Relaxed structures: Pm-3m LuPd(110) on P213 RuSi(110)

2 cells of LuPd(110) on 1 of RuSi(110), with [1-10] along [001]; the film is strained by −2.1% and −2.1% in the plane and +2.4% along its normal. The learned potential PET-MAD placed the film on the substrate, for up to three pairs of terminations. DFT then relaxed up to 6 Å on each side of the interface, with the rest of the substrate held and the rest of the film rigid, and the same atoms of each slab alone.

The interface (10 Lu, 10 Pd, 28 Ru and 28 Si atoms), relaxed in r2SCAN+rVV10:
76
Lattice="4.7012 0 0 0 6.6485 0 0 0 48" pbc="T T F"
Si 2.843 3.233 6.97
Ru 0.525 2.634 7.493
Si 1.895 0.644 7.642
Ru 4.219 0.105 8.24
Ru 1.905 4.997 8.365
Si 4.315 4.452 8.907
Ru 2.921 2.418 9.18
Si 0.439 1.733 9.708
Si 2.789 6.608 10.156
Si 1.956 3.952 10.749
Ru 0.545 5.855 10.752
Ru 1.799 1.663 11.639
Ru 4.146 3.335 11.564
Si 4.288 1.078 12.411
Ru 2.915 5.785 12.411
Si 0.413 4.986 12.995
Si 2.763 3.324 13.489
Si 1.938 0.584 14.073
Ru 0.565 2.525 14.073
Ru 4.136 0 14.872
Ru 1.786 4.986 14.937
Ru 2.915 2.461 15.735
Si 4.288 4.403 15.735
Si 0.413 1.662 16.319
Si 2.763 0 16.814
Si 1.938 3.908 17.398
Ru 0.565 5.85 17.398
Ru 4.136 3.324 18.196
Ru 1.786 1.662 18.261
Si 4.288 1.078 19.06
Ru 2.915 5.785 19.06
Si 0.413 4.986 19.643
Si 2.763 3.324 20.138
Si 1.938 0.584 20.722
Ru 0.565 2.525 20.722
Ru 4.136 0 21.52
Ru 1.786 4.986 21.585
Ru 2.915 2.461 22.384
Si 4.288 4.403 22.384
Si 0.413 1.662 22.968
Si 2.763 0 23.462
Si 1.938 3.908 24.046
Ru 0.565 5.85 24.046
Ru 4.148 3.326 24.809
Ru 1.794 1.653 24.882
Si 4.285 1.048 25.7
Ru 2.895 5.763 25.706
Si 0.426 5.007 26.333
Si 2.768 3.373 26.722
Ru 0.58 2.541 27.269
Si 1.931 0.499 27.477
Ru 4.207 6.624 28.163
Ru 1.812 4.896 28.316
Ru 2.882 2.356 28.891
Si 4.23 4.388 29.028
Si 0.485 1.724 29.436
Lu 2.492 0.117 30.606
Lu 2.136 3.557 31.158
Pd 0.071 5.319 31.265
Pd 4.357 2.022 31.605
Pd 2.247 5.385 33.439
Pd 2.215 1.985 33.65
Lu 4.616 0.318 33.661
Lu 4.574 3.717 33.716
Lu 2.275 0.339 36.09
Pd 4.625 2.001 36.09
Lu 2.275 3.663 36.09
Pd 4.625 5.325 36.09
Lu 4.617 0.339 38.488
Lu 4.617 3.663 38.488
Pd 2.267 2.003 38.648
Pd 2.267 5.327 38.648
Pd 4.606 2.007 40.756
Pd 4.606 5.331 40.756
Lu 2.26 0.345 41.054
Lu 2.26 3.669 41.054

The strained slab of Pm-3m LuPd(110) alone (10 Lu and 10 Pd atoms), relaxed in r2SCAN+rVV10:
20
Lattice="4.7012 0 0 0 6.6485 0 0 0 23.04" pbc="T T F"
Lu 2.211 0.311 6.602
Lu 2.211 3.635 6.603
Pd 4.559 1.972 6.883
Pd 4.559 5.297 6.883
Pd 2.211 1.971 8.979
Pd 2.211 5.295 8.98
Lu 4.563 0.309 9.112
Lu 4.563 3.633 9.112
Lu 2.216 0.308 11.521
Pd 4.566 1.97 11.521
Lu 2.216 3.633 11.521
Pd 4.566 5.295 11.521
Lu 4.558 0.308 13.919
Lu 4.558 3.632 13.919
Pd 2.208 1.972 14.079
Pd 2.208 5.296 14.079
Pd 4.547 1.976 16.187
Pd 4.547 5.3 16.187
Lu 2.201 0.314 16.485
Lu 2.201 3.638 16.485
